Relaxed surfaces of Li15Pb4 (I-43d)

Miller indices refer to the conventional cell with roughly a = 11.3 Å. A slab's termination, or an adsorbate's site, needn't be the most stable one. Unless it was free, the lattice is the bulk crystal's, which may come from another functional.

A (110) slab (60 Li and 16 Pb atoms), relaxed in r2SCAN with the first 36 atoms held:
76
Lattice="9.86 0 0 -3.2867 9.2961 0 0 0 30.2872" pbc="T T F"
Li 5.39 7.129 11.469
Li 6.537 0.562 11.704
Li 1.607 1.056 11.989
Li 0.822 6.391 12.242
Li 8.677 2.624 12.26
Li 6.155 3.913 12.546
Pb 3.553 5.024 12.597
Li -1.679 7.678 12.963
Pb 4.132 0 13.248
Pb 9.062 0 13.248
Li 3.251 7.678 13.533
Pb -1.377 5.024 13.899
Li 1.225 3.913 13.95
Li 3.747 2.624 14.236
Li 5.752 6.391 14.254
Li 6.537 1.056 14.507
Li 1.607 0.562 14.792
Li 0.46 7.129 15.027
Li -0.822 2.324 15.261
Li 3.281 5.134 15.495
Li 6.568 4.027 15.729
Li 5.39 8.84 16.014
Li 4.108 0.581 16.267
Li -2.062 6.731 16.286
Pb 1.909 2.7 16.622
Li -0.006 4.783 16.571
Li 2.868 7.948 16.988
Pb 6.839 1.572 17.273
Pb 5.196 6.22 17.273
Li 4.512 3.3 17.559
Pb 0.266 7.348 17.925
Li 1.638 0.135 17.976
Li -0.418 2.083 18.261
Li 2.465 5.229 18.28
Li 7.034 4.191 18.532
Li 4.924 8.675 18.818
Li 9.774 0.236 7.495
Li 2.63 6.924 7.6
Li -0.259 8.559 7.628
Li 1.88 4.024 7.818
Li 7.24 5.338 8.215
Li 4.523 2.259 8.42
Li 6.855 0.314 8.645
Pb 5.148 7.34 8.628
Li -0.502 3.195 8.913
Pb 0.275 6.141 9.004
Pb 1.916 1.501 9.08
Li -2.084 7.894 9.576
Pb 6.827 2.772 9.908
Li 4.869 4.836 9.927
Li 9.113 0.57 10.325
Li 2.827 6.775 10.331
Li 0.516 8.841 10.38
Li 1.703 4.016 10.643
Li -1.59 5.13 10.95
Li 4.125 2.315 11.299
Li 4.929 0.502 18.997
Li 7.385 6.971 19.244
Li 2.08 2.508 19.541
Li -0.038 5.406 20.066
Li 4.938 5.72 20.076
Li 2.271 7.279 20.101
Li 7.425 1.75 20.246
Li -0.339 8.601 20.519
Pb 0.295 0.428 20.726
Li 4.905 2.933 20.876
Pb 2.556 4.6 21.34
Pb 7.34 4.608 21.404
Li -0.02 3.142 21.804
Pb 5.215 0.276 21.852
Li 4.532 8.605 21.929
Li -2.437 7.304 22.181
Li 2.67 1.643 22.264
Li 1.707 6.879 22.794
Li 4.885 4.951 22.875
Li 6.865 2.254 22.985

A (110) slab (60 Li and 16 Pb atoms), relaxed in r2SCAN with the first 36 atoms held:
76
Lattice="9.86 0 0 -3.2867 9.2961 0 0 0 30.2872" pbc="T T F"
Li -2.465 6.972 11.469
Li 2.104 2.481 11.704
Li -0.036 5.21 11.938
Li 4.894 5.705 12.223
Li 7.395 1.743 12.476
Li 2.104 7.272 12.494
Pb 0.266 0.376 12.831
Li -0.418 8.561 12.78
Li 4.894 3.029 13.197
Pb 2.489 4.648 13.482
Pb 7.419 4.648 13.482
Li -0.036 3.029 13.768
Pb 5.196 0.376 14.133
Li 4.512 8.561 14.184
Li 2.465 1.743 14.488
Li 7.034 7.272 14.47
Li -0.036 5.705 14.741
Li 4.894 5.21 15.027
Li 7.034 2.481 15.261
Li 2.465 6.972 15.495
Li -0.006 0.486 15.729
Li -0.006 8.675 15.963
Li 2.104 4.191 16.248
Li 4.512 2.083 16.52
Li 7.395 5.229 16.501
Li 6.568 0.135 16.805
Pb 5.196 7.348 16.856
Li -0.418 3.3 17.222
Pb 1.909 1.572 17.507
Pb 0.266 6.22 17.507
Li -2.062 7.948 17.793
Pb 6.839 2.7 18.159
Li 4.924 4.783 18.21
Li 9.038 0.581 18.514
Li 2.868 6.731 18.495
Li 0.46 8.84 18.766
Li 3.91 3.89 7.423
Li -0.574 2.052 7.84
Li 4.805 8.56 7.807
Li 6.708 4.056 8.006
Li 2.032 5.856 8.088
Li 3.956 0.68 8.449
Li -2.139 7.079 8.575
Pb 1.838 2.797 8.837
Pb 5.072 6.099 9.138
Pb 6.836 1.559 9.205
Li -0.204 4.709 9.15
Li 2.851 8.046 9.507
Li 4.489 3.247 9.911
Pb 0.266 7.369 10.022
Li 1.652 0.241 10.176
Li -0.449 2.145 10.588
Li 2.502 5.159 10.605
Li 6.981 4.169 10.728
Li 5.176 8.724 10.725
Li 4.931 0.554 11.241
Li 1.617 4.071 19.105
Li -1.665 5.159 19.192
Li 4.088 2.34 19.422
Li 5.355 7.156 19.773
Li 6.549 0.726 20.311
Li 8.867 2.605 20.339
Li 1.636 1.124 20.378
Li 0.825 6.448 20.557
Li 6.153 3.904 20.726
Pb 3.578 5.058 20.936
Li -1.673 7.582 21.024
Pb 5.841 9.226 21.619
Pb 0.748 9.29 21.555
Pb -1.422 4.953 22.014
Li 3.18 7.732 22.107
Li 1.247 4.21 22.319
Li 4.066 2.649 22.42
Li 5.911 6.277 22.454
Li 8.306 2.253 23.053
Li -1.612 9.267 23.192

A (211) slab (90 Li and 24 Pb atoms), relaxed in r2SCAN with the first 38 atoms held:
114
Lattice="9.86 0 0 0 16.1013 0 0 0 27.751" pbc="T T F"
Li 1.225 3.323 11.858
Li 6.155 4.728 11.858
Li 6.568 1.544 11.972
Li 1.638 6.506 11.972
Li 2.104 9.31 12.137
Li 7.034 14.842 12.137
Pb 2.489 12.076 12.593
Pb 7.419 12.076 12.593
Li 9.854 0.702 12.728
Li 4.924 7.348 12.728
Pb 8.483 3.374 12.969
Pb 3.553 4.677 12.969
Li 3.281 1.779 13.079
Li 8.211 6.272 13.079
Li 7.395 9.057 13.174
Li 4.894 10.532 13.155
Li 9.824 13.62 13.155
Li 2.465 15.095 13.174
Li 9.824 10.817 13.65
Li 4.894 13.335 13.65
Pb 5.196 0 14.165
Pb 0.266 8.051 14.165
Li 5.752 3.019 14.336
Li 0.822 5.032 14.336
Li 7.798 0.988 14.676
Li 2.868 7.063 14.676
Li 2.465 10.063 14.917
Li 7.395 14.089 14.917
Li 0.46 2.247 15.074
Li 5.39 5.804 15.074
Li 7.034 11.088 15.217
Li 2.104 13.064 15.217
Pb 5.196 8.702 15.293
Pb 0.266 15.45 15.293
Li 3.251 3.74 15.623
Li 8.181 4.311 15.623
Li 2.868 0.285 15.893
Li 7.798 7.765 15.893
Li 7.107 2.337 7.23
Li 2.177 5.713 7.23
Li 7.764 11.808 7.205
Li 2.834 12.344 7.205
Li 3.45 9.24 7.537
Li 8.38 14.912 7.537
Pb 4.433 3.932 8.086
Pb 9.363 4.118 8.086
Li 6.542 8.785 8.12
Li 1.612 15.367 8.12
Li 1.856 2.575 8.241
Li 6.786 5.475 8.241
Pb 5.245 11.304 8.273
Pb 0.315 12.848 8.273
Li 0.335 10.022 8.375
Li 5.265 14.13 8.375
Li 4.428 1.126 8.768
Li 9.358 6.925 8.768
Pb 6.894 0.079 9.512
Pb 1.964 7.971 9.512
Li 6.738 3.03 9.655
Li 1.808 5.02 9.655
Li 2.594 11.056 9.774
Li 7.524 13.096 9.774
Li 9.245 1.899 10.013
Li 4.315 6.152 10.013
Li 4.575 9.074 10.166
Li 9.505 15.078 10.166
Li 7.127 10.316 10.368
Li 2.197 13.836 10.368
Pb 2.01 0.699 10.556
Pb 6.94 7.352 10.556
Li 3.808 3.057 10.687
Li 8.738 4.994 10.687
Li 0.027 11.856 10.96
Li 4.957 12.296 10.96
Li 9.475 8.4 11.252
Li 4.545 15.752 11.252
Li 4.476 11.317 16.495
Li 9.406 12.835 16.495
Li 0.195 9.513 16.6
Li 5.125 14.639 16.6
Li 5.364 1.3 16.74
Li 0.434 6.751 16.74
Li 3.171 8.738 17.339
Li 8.101 15.414 17.339
Pb 5.798 4 17.364
Pb 0.868 4.05 17.364
Li 0.885 1.101 17.743
Li 8.223 2.393 17.69
Li 3.293 5.658 17.69
Li 5.815 6.95 17.743
Li 6.442 9.6 17.665
Li 1.512 14.552 17.665
Pb 1.852 11.636 17.842
Pb 6.782 12.516 17.842
Li 3.267 2.695 18.38
Li 8.197 5.356 18.38
Li 9.065 10.933 18.523
Li 4.135 13.219 18.523
Pb 8.63 8.137 18.819
Pb 3.7 16.015 18.819
Li 6.045 1.727 19.472
Li 1.115 6.324 19.472
Li 3.929 10.478 19.461
Li 8.859 13.674 19.461
Li 1.337 9.227 19.572
Li 6.267 14.925 19.572
Pb 8.774 0.348 19.872
Li 0.017 2.95 19.861
Li 4.947 5.101 19.861
Pb 3.844 7.703 19.872
Li 6.948 10.512 20.099
Li 2.018 13.64 20.099
Li 1.605 0.456 20.527
Li 6.535 7.594 20.527

A (111) slab (120 Li and 32 Pb atoms), relaxed in r2SCAN with the first 57 atoms held:
152
Lattice="16.1013 0 0 8.0507 13.9442 0 0 0 27.1874" pbc="T T F"
Pb 16.753 5.024 11.181
Pb 12.076 10.868 11.181
Pb 19.475 11.996 11.181
Li 15.114 2.624 11.375
Li 22.373 11.777 11.375
Li 10.817 13.488 11.375
Li 13.082 0.581 11.737
Li 2.013 2.324 11.737
Li 9.057 11.039 11.737
Pb 0 0 11.761
Li 5.013 2.083 12.14
Li 11.791 3.3 12.14
Li 7.348 8.561 12.14
Li 8.336 3.029 12.522
Li 6.506 5.21 12.522
Li 9.31 5.705 12.522
Li 10.297 0.486 12.553
Li 3.323 4.783 12.553
Li 10.532 8.675 12.553
Pb 7.399 0.376 12.824
Pb 12.076 6.22 12.824
Pb 4.677 7.348 12.824
Li 17.88 7.129 13.019
Li 13.335 8.84 13.019
Li 17.089 11.92 13.019
Li 15.095 6.391 13.38
Pb 16.101 9.296 13.404
Li 19.12 9.877 13.38
Li 14.089 11.62 13.38
Li 16.804 3.913 13.783
Li 11.088 11.379 13.783
Li 20.412 12.596 13.783
Li 4.728 0.135 14.196
Li 1.544 0.562 14.166
Li 14.842 1.056 14.166
Li 13.62 4.027 14.196
Li 5.804 9.782 14.196
Li 7.765 12.326 14.166
Pb 12.076 1.572 14.468
Pb 3.374 2.7 14.468
Pb 8.702 9.672 14.468
Li 6.272 2.481 14.662
Li 10.817 4.191 14.662
Li 7.063 7.272 14.662
Li 9.057 1.743 15.023
Pb 8.051 4.648 15.047
Li 5.032 5.229 15.023
Li 10.063 6.972 15.023
Li 13.064 6.731 15.427
Li 19.841 7.948 15.427
Li 15.399 13.209 15.427
Li 18.348 5.134 15.839
Li 16.387 7.678 15.809
Li 11.374 9.431 15.839
Li 14.557 9.858 15.809
Li 17.36 10.353 15.809
Li 18.582 13.323 15.839
Li 11.173 1.813 7.154
Li 4.034 3.361 7.154
Li 8.944 8.77 7.154
Li 14.151 7.728 7.298
Li 18.435 8.391 7.298
Li 15.718 11.77 7.298
Li 6.099 0.492 7.831
Li 7.774 2.875 7.757
Li 12.626 5.036 7.831
Li 9.724 5.295 7.757
Li 6.654 5.774 7.757
Li 5.427 8.416 7.831
Pb 8.865 0.334 7.876
Pb 3.908 6.1 7.876
Pb 11.379 7.51 7.876
Pb 16.101 9.296 8.515
Li 17.096 6.483 8.667
Li 13.168 9.842 8.667
Li 18.041 11.564 8.667
Li 15.388 3.795 8.926
Li 21.222 11.429 8.926
Li 11.694 12.664 8.926
Li 11.318 0.179 9.386
Li 14.399 0.527 9.414
Li 1.308 1.211 9.414
Pb 4.042 1.498 9.394
Pb 12.783 2.752 9.394
Li 2.546 4.053 9.386
Pb 7.327 9.695 9.394
Li 10.287 9.713 9.386
Li 8.445 12.207 9.414
Li 9.907 2.563 9.603
Li 5.317 4.083 9.603
Li 8.928 7.298 9.603
Pb 8.051 4.648 10.087
Li 7.153 1.739 10.224
Li 11.019 5.325 10.224
Li 5.98 6.88 10.224
Li 19.185 6.749 10.501
Li 12.354 7.899 10.501
Li 16.765 13.24 10.501
Li 13.85 5.149 10.887
Li 15.678 7.681 10.862
Li 20.819 9.42 10.887
Li 17.712 9.737 10.862
Li 14.914 10.471 10.862
Li 13.635 13.32 10.887
Pb 15.502 4.991 16.275
Pb 20.129 10.93 16.275
Pb 12.673 11.967 16.275
Li 17.149 2.624 16.37
Li 9.8 11.725 16.37
Li 21.355 13.539 16.37
Li 3.038 0.59 16.589
Li 14.071 2.336 16.589
Li 7.042 11.018 16.589
Pb 0 0 16.726
Li 10.937 2.139 16.994
Li 4.434 3.403 16.994
Li 8.781 8.402 16.994
Li 5.779 0.534 17.393
Li 7.723 2.978 17.398
Li 12.75 4.738 17.393
Li 9.661 5.199 17.398
Li 6.769 5.767 17.398
Li 5.624 8.673 17.393
Pb 8.642 0.33 17.818
Pb 4.015 6.295 17.818
Pb 11.495 7.32 17.818
Li 14.351 7.059 18.086
Li 18.914 8.898 18.086
Li 15.039 11.931 18.086
Li 17.253 6.63 18.172
Pb 16.101 9.296 18.178
Li 13.217 9.632 18.172
Li 17.834 11.627 18.172
Li 15.059 3.785 18.848
Li 21.395 11.149 18.848
Li 11.85 12.954 18.848
Li 11.29 0.075 18.887
Li 14.423 0.626 18.949
Li 1.381 1.141 18.949
Li 2.47 4.129 18.887
Li 10.391 9.74 18.887
Li 8.348 12.177 18.949
Pb 3.986 1.783 19.244
Pb 12.564 2.561 19.244
Pb 7.602 9.6 19.244
Li 9.769 2.408 19.661
Li 5.252 4.28 19.661
Li 9.131 7.256 19.661
Li 6.818 1.731 19.824
Pb 8.051 4.648 19.812
Li 11.193 5.039 19.824
Li 6.14 7.174 19.824

A (321) slab (120 Li and 32 Pb atoms), relaxed in r2SCAN with the first 71 atoms held:
152
Lattice="9.86 0 0 -3.2867 24.5952 0 0 0 28.5747" pbc="T T F"
Pb 5.196 9.83 11.578
Li 9.038 0.22 11.712
Pb 0.266 11.109 11.824
Pb -1.377 23.407 11.824
Li -1.183 15.816 11.882
Pb 1.909 6.291 12.115
Li 1.638 13.778 12.093
Li 3.747 1.169 12.201
Li 4.924 12.655 12.234
Li 1.225 22.374 12.236
Li 4.108 4.172 12.473
Li 8.677 3.109 12.574
Li 4.512 7.164 12.804
Li 2.465 9.223 12.853
Li 4.108 15.372 12.853
Pb -0.798 18.446 12.853
Pb 4.132 18.446 12.853
Li 3.747 21.249 12.928
Pb 6.839 5.438 13.099
Li 1.607 16.824 13.113
Li 7.395 11.2 13.234
Li 3.281 24.033 13.296
Li 7.034 8.325 13.432
Li 1.225 1.206 13.52
Pb 6.839 14.197 13.636
Li 6.537 17.01 13.653
Li 6.537 19.857 13.697
Li 6.155 2.585 13.786
Li -0.418 6.245 13.865
Li 6.568 23.063 13.88
Li -0.418 13.13 13.952
Li -0.822 21.301 13.994
Li 2.104 11.819 14.104
Li 1.607 19.483 14.129
Li 1.638 4.31 14.233
Li -0.036 9.688 14.253
Li 4.894 10.249 14.361
Li -0.006 24.054 14.428
Pb 8.483 1.046 14.621
Li -0.822 16.031 14.755
Pb 3.553 2.325 14.867
Li 2.104 7.032 14.925
Pb 1.909 14.623 14.867
Li 4.924 4.994 15.135
Li 3.747 16.981 15.243
Pb 1.909 22.102 15.158
Li 8.211 3.871 15.277
Li 4.512 13.59 15.279
Li 4.108 19.984 15.516
Li -1.183 18.92 15.617
Li 4.512 22.975 15.846
Li 5.752 0.439 15.896
Li 7.395 6.588 15.896
Pb 2.489 9.662 15.896
Pb 7.419 9.662 15.896
Li 7.034 12.465 15.971
Pb 6.839 21.249 16.142
Li 4.894 8.04 16.156
Li 0.822 2.416 16.277
Li 6.568 15.249 16.339
Li -2.826 24.137 16.475
Li 1.225 17.017 16.563
Pb 0.266 5.413 16.679
Li -0.036 8.226 16.696
Li -0.036 11.073 16.74
Li 6.155 18.397 16.829
Li -0.006 14.279 16.922
Li -0.418 22.056 16.908
Li 2.868 4.346 16.995
Li 2.465 12.517 17.037
Li 5.39 3.035 17.147
Li -0.026 16.53 7.372
Li 4.356 19.226 7.504
Li -0.56 19.679 7.583
Li 3.158 15.924 7.861
Li 6.572 2.608 8.213
Li 6.704 17.205 8.368
Pb 1.854 18.417 8.43
Li 5.012 22.297 8.422
Li 5.874 13.649 8.709
Pb 6.788 20.053 8.744
Li 1.892 21.168 9.06
Li -1.715 22.48 9.109
Pb -1.539 15.052 9.152
Li 0.611 13.094 9.457
Pb 4.204 2.545 9.836
Pb 8.978 2.682 9.824
Li 3.398 5.198 9.845
Li 1.568 1.056 9.933
Li 1.129 15.933 9.892
Li -0.798 17.966 9.891
Li 0.977 24.203 9.945
Pb 3.46 14.23 10.069
Li 4.193 19.979 10.281
Li 3.134 8.294 10.416
Li 3.691 17.134 10.366
Li 7.716 10.376 10.456
Li 6.596 1.081 10.584
Li 2.958 11.414 10.602
Pb 3.466 22.907 10.645
Li 6.481 4.02 10.69
Li 6.401 7.307 10.867
Li 6.075 15.241 10.953
Li -1.168 20.588 11.037
Li 6.132 21.891 11.036
Li 1.582 3.544 11.105
Li -0.661 5.389 11.058
Li -1.705 13.177 11.241
Li 6.564 18.503 11.187
Li 1.618 19.02 11.272
Li 0.111 8.361 11.446
Li 4.881 10.772 17.26
Li 3.213 15.124 17.347
Li 1.846 20.239 17.3
Li 3.226 1.017 17.425
Li 8.149 1.56 17.463
Li 2.614 7.088 17.725
Pb 5.193 5.797 17.878
Pb -1.39 16.988 17.926
Li 2.072 22.954 18.017
Li 7.831 5.009 18.149
Pb 3.556 17.929 18.098
Li 4.834 20.826 18.139
Li 6.829 8.074 18.27
Pb 5.295 13.412 18.274
Li -1.749 19.891 18.293
Li 1.775 10.223 18.637
Li 7.623 11.472 18.567
Li 5.851 16.24 18.612
Li 0.654 3.704 18.853
Li 0.904 18.424 18.925
Li -2.477 22.481 18.869
Pb 0.784 0.923 19.083
Li 7.891 14.275 19.131
Li 4.868 23.796 19.082
Pb 5.706 0.941 19.208
Pb 0.449 12.673 19.215
Li 0.606 15.488 19.362
Li 5.583 3.765 19.729
Pb 0.38 21.119 19.728
Li -0.088 23.867 19.842
Li 3.148 12.638 19.851
Li 3.651 15.585 19.937
Li 5.557 18.821 19.972
Li 3.158 2.016 20.083
Li 8.159 1.736 20.306
Li 2.96 20.026 20.257
Li -1.237 18.439 20.5
Li 2.702 22.929 20.845
Pb 5.376 21.474 20.854
Li -3.179 23.931 21.309
Li -1.792 21.242 21.44

A (110) slab (60 Li and 16 Pb atoms), relaxed in RPBE with the first 30 atoms held:
76
Lattice="10.0159 0 0 -3.3386 18.8862 0 0 0 22.598" pbc="T T F"
Pb 3.609 1.978 9.917
Pb 6.948 11.421 9.917
Li 6.254 3.142 9.952
Li -0.424 12.585 9.952
Li 0.835 0.59 10.277
Li 8.843 4.405 10.28
Li 4.173 10.033 10.277
Li 2.166 13.848 10.28
Li 1.635 5.977 10.512
Li 4.974 15.421 10.512
Li 6.643 6.545 10.84
Li -0.034 15.989 10.84
Li -1.173 9.309 11.06
Li 2.166 18.752 11.06
Li 4.173 4.722 11.299
Li -2.504 14.165 11.299
Li 8.308 1.848 11.538
Li 1.63 11.291 11.538
Li 1.63 3.001 11.758
Li 4.969 12.444 11.758
Li 3.835 7.533 12.086
Li -2.842 16.976 12.086
Li 2.915 0.213 12.318
Li -0.835 6.492 12.321
Li 6.254 9.656 12.318
Li 2.504 15.935 12.321
Li 4.969 2.234 12.646
Li -1.708 11.677 12.646
Pb 6.948 4.339 12.681
Pb 0.271 13.782 12.681
Li 9.193 4.647 7.503
Li 3.626 9.517 7.53
Li -3.06 18.869 7.489
Li 1.653 6.804 7.671
Li 4.973 16.146 7.7
Li 6.599 6.029 8.054
Li 0.307 15.137 8.076
Li 6.004 0.682 8.281
Li -0.738 10.148 8.272
Li 3.884 4.386 8.408
Li 7.315 13.759 8.36
Pb 8.578 2.065 8.519
Li 1.262 2.867 8.64
Pb 1.838 11.507 8.579
Li 4.502 12.492 8.662
Li 6.6 8.782 8.918
Li -0.033 18.159 8.869
Pb -0.859 7.115 9.028
Pb 4.156 7.129 9.132
Pb -2.437 16.48 9.065
Pb 2.568 16.583 9.195
Li 1.572 8.77 9.66
Li 4.984 18.244 9.655
Li 4.551 17.909 12.865
Li 1.203 8.511 13.012
Pb 0.212 0.76 13.407
Pb 1.947 5.44 13.503
Pb 5.269 14.974 13.488
Pb 3.591 10.241 13.591
Li -0.413 3.725 13.706
Li 2.866 13.227 13.697
Li 6.847 6.865 13.916
Pb -1.446 9.116 14.048
Li 0.105 16.432 13.961
Pb 1.881 18.634 14.034
Li 4.606 4.801 14.225
Li -2.083 14.284 14.194
Li 7.386 1.68 14.294
Li 0.687 11.135 14.358
Li 2.293 2.436 14.524
Li 5.453 12.31 14.556
Li 3.12 7.724 14.921
Li 6.439 17.276 14.906
Li -0.114 6.777 15.087
Li 5.941 9.421 15.092
Li 3.216 16.309 15.081

A (110) slab (60 Li and 16 Pb atoms), relaxed in RPBE with the first 43 atoms held:
76
Lattice="10.0159 0 0 -3.3386 18.8862 0 0 0 22.598" pbc="T T F"
Li -0.114 6.777 6.26
Li 5.941 9.421 6.255
Li 3.216 16.309 6.267
Li 3.12 7.724 6.427
Li 6.439 17.276 6.442
Li 2.293 2.436 6.824
Li 5.453 12.31 6.792
Li 0.687 11.135 6.99
Li 7.386 1.68 7.054
Li 4.606 4.801 7.123
Li -2.083 14.284 7.154
Pb -1.446 9.116 7.3
Pb 1.881 18.634 7.314
Li 6.847 6.865 7.432
Li 0.105 16.432 7.386
Li -0.413 3.725 7.642
Li 2.866 13.227 7.651
Pb 1.947 5.44 7.845
Pb 3.591 10.241 7.757
Pb 0.212 0.76 7.941
Pb 5.269 14.974 7.86
Li 1.203 8.511 8.336
Li 4.551 17.909 8.483
Li 4.969 2.234 8.702
Pb 6.948 4.339 8.667
Li -1.708 11.677 8.702
Pb 0.271 13.782 8.667
Li 2.915 0.213 9.03
Li -0.835 6.492 9.027
Li 6.254 9.656 9.03
Li 2.504 15.935 9.027
Li 3.835 7.533 9.262
Li -2.842 16.976 9.262
Li 1.63 3.001 9.59
Li 4.969 12.444 9.59
Li 8.308 1.848 9.81
Li 1.63 11.291 9.81
Li 4.173 4.722 10.049
Li -2.504 14.165 10.049
Li -1.173 9.309 10.288
Li 2.166 18.752 10.288
Li 6.643 6.545 10.508
Li -0.034 15.989 10.508
Li 5.028 15.423 10.798
Li 1.616 5.963 10.866
Li 4.097 10.046 10.919
Li 0.865 0.502 10.976
Li 8.84 4.448 10.979
Li 2.181 13.894 10.979
Li -0.462 12.525 11.295
Li 6.295 3.149 11.405
Pb 3.66 1.904 11.488
Pb 6.855 11.408 11.51
Li 1.546 8.8 11.7
Li 5.01 18.239 11.666
Pb 2.615 16.564 12.141
Pb 4.138 7.132 12.204
Pb -0.869 7.129 12.316
Pb -2.412 16.458 12.266
Li 6.575 8.759 12.402
Li 0.012 18.078 12.531
Li 1.289 2.827 12.66
Pb 1.785 11.555 12.748
Li 4.425 12.602 12.657
Pb 8.62 2.066 12.778
Li 3.87 4.378 12.929
Li 7.338 13.746 13.005
Li 6.057 0.656 13.061
Li -0.791 10.167 13.082
Li 0.472 14.897 13.219
Li 6.592 6.039 13.305
Li 5.017 16.159 13.638
Li 1.653 6.861 13.698
Li 3.712 9.62 13.705
Li -0.793 4.644 13.77
Li -2.999 18.882 13.796

A (110) slab with N added as an adsorbate (60 Li, 1 N and 16 Pb atoms), relaxed in RPBE with the first 43 atoms held:
77
Lattice="10.0159 0 0 -3.3386 18.8862 0 0 0 22.598" pbc="T T F"
Li -3.06 18.869 6.239
Li 9.193 4.647 6.253
Li 3.626 9.517 6.28
Li 1.653 6.804 6.421
Li 4.973 16.146 6.45
Li 6.599 6.029 6.804
Li 0.307 15.137 6.826
Li 6.004 0.682 7.031
Li -0.738 10.148 7.022
Li 7.315 13.759 7.11
Li 3.884 4.386 7.158
Pb 8.578 2.065 7.269
Pb 1.838 11.507 7.329
Li 1.262 2.867 7.39
Li 4.502 12.492 7.412
Li -0.033 18.159 7.619
Li 6.6 8.782 7.668
Pb -0.859 7.115 7.778
Pb -2.437 16.48 7.815
Pb 4.156 7.129 7.882
Pb 2.568 16.583 7.945
Li 1.572 8.77 8.41
Li 4.984 18.244 8.405
Pb 3.609 1.978 8.667
Li 6.254 3.142 8.702
Pb 6.948 11.421 8.667
Li -0.424 12.585 8.702
Li 0.835 0.59 9.027
Li 8.843 4.405 9.03
Li 4.173 10.033 9.027
Li 2.166 13.848 9.03
Li 1.635 5.977 9.262
Li 4.974 15.421 9.262
Li 6.643 6.545 9.59
Li -0.034 15.989 9.59
Li -1.173 9.309 9.81
Li 2.166 18.752 9.81
Li 4.173 4.722 10.049
Li -2.504 14.165 10.049
Li 8.308 1.848 10.288
Li 1.63 11.291 10.288
Li 1.63 3.001 10.508
Li 4.969 12.444 10.508
Li -0.781 6.516 10.81
Li 3.743 7.576 10.772
Li -2.873 16.92 10.767
Li 2.879 0.159 10.866
Li 2.47 15.919 10.986
Li 4.994 2.194 11.344
Li 6.331 9.994 11.323
Li -1.797 11.678 11.322
Pb 0.274 13.828 11.57
Li 4.448 17.869 11.608
Pb 7.05 4.392 11.674
Li 1.179 8.566 11.794
Pb 0.198 0.636 12.107
Pb 1.805 5.582 12.173
Pb 5.173 14.928 12.202
Pb 3.613 10.126 12.303
Li -0.24 3.496 12.538
Li 6.232 7.046 12.542
Li 2.869 13.051 12.611
Li -0.046 16.555 12.689
Pb -1.438 8.863 12.778
Pb 1.855 18.616 12.752
N 7.389 10.863 12.942
Li -2.156 14.415 12.876
Li 4.383 4.608 13.028
Li 7.412 1.613 13.079
Li 5.991 12.164 13.085
Li 2.643 0.886 13.56
Li -0.87 6.189 13.61
Li -0.919 11.646 13.596
Li 6.348 17.203 13.647
Li 3.111 7.679 13.723
Li 3.042 16.209 13.73
Li 6.157 9.745 13.965

A (110) slab with N added as an adsorbate (60 Li, 1 N and 16 Pb atoms), relaxed in RPBE with the first 43 atoms held:
77
Lattice="10.0159 0 0 -3.3386 18.8862 0 0 0 22.598" pbc="T T F"
Li -3.06 18.869 6.239
Li 9.193 4.647 6.253
Li 3.626 9.517 6.28
Li 1.653 6.804 6.421
Li 4.973 16.146 6.45
Li 6.599 6.029 6.804
Li 0.307 15.137 6.826
Li 6.004 0.682 7.031
Li -0.738 10.148 7.022
Li 7.315 13.759 7.11
Li 3.884 4.386 7.158
Pb 8.578 2.065 7.269
Pb 1.838 11.507 7.329
Li 1.262 2.867 7.39
Li 4.502 12.492 7.412
Li -0.033 18.159 7.619
Li 6.6 8.782 7.668
Pb -0.859 7.115 7.778
Pb -2.437 16.48 7.815
Pb 4.156 7.129 7.882
Pb 2.568 16.583 7.945
Li 1.572 8.77 8.41
Li 4.984 18.244 8.405
Pb 3.609 1.978 8.667
Li 6.254 3.142 8.702
Pb 6.948 11.421 8.667
Li -0.424 12.585 8.702
Li 0.835 0.59 9.027
Li 8.843 4.405 9.03
Li 4.173 10.033 9.027
Li 2.166 13.848 9.03
Li 1.635 5.977 9.262
Li 4.974 15.421 9.262
Li 6.643 6.545 9.59
Li -0.034 15.989 9.59
Li -1.173 9.309 9.81
Li 2.166 18.752 9.81
Li 4.173 4.722 10.049
Li -2.504 14.165 10.049
Li 8.308 1.848 10.288
Li 1.63 11.291 10.288
Li 1.63 3.001 10.508
Li 4.969 12.444 10.508
Li -0.787 6.573 10.803
Li 3.738 7.479 10.822
Li -2.882 16.897 10.779
Li 2.892 0.17 10.863
Li 6.103 9.668 10.945
Li 2.432 15.957 10.981
Li 5.152 2.152 11.313
Li -1.842 11.614 11.416
Pb 0.178 13.826 11.525
Pb 7.38 4.219 11.646
Li 4.452 17.861 11.595
Li 1.108 8.482 12.02
Pb 0.207 0.606 12.111
Pb 1.89 5.419 12.153
N 4.134 6.096 12.189
Pb 5.178 14.95 12.191
Li 5.954 6.735 12.33
Pb 3.472 10.277 12.367
Li 2.788 13.196 12.376
Pb 8.355 8.879 12.664
Li -0.123 16.551 12.687
Pb 1.84 18.571 12.749
Li -0.03 3.368 12.819
Li 4.697 4.481 13.005
Li -2.204 14.264 12.972
Li 7.444 1.516 13.118
Li 0.557 11.2 13.077
Li 3.523 7.49 13.397
Li 5.278 12.34 13.365
Li 2.677 1.023 13.5
Li 8.842 6.205 13.533
Li 3.016 16.172 13.741
Li 6.29 17.209 13.668
Li 5.884 9.465 13.801
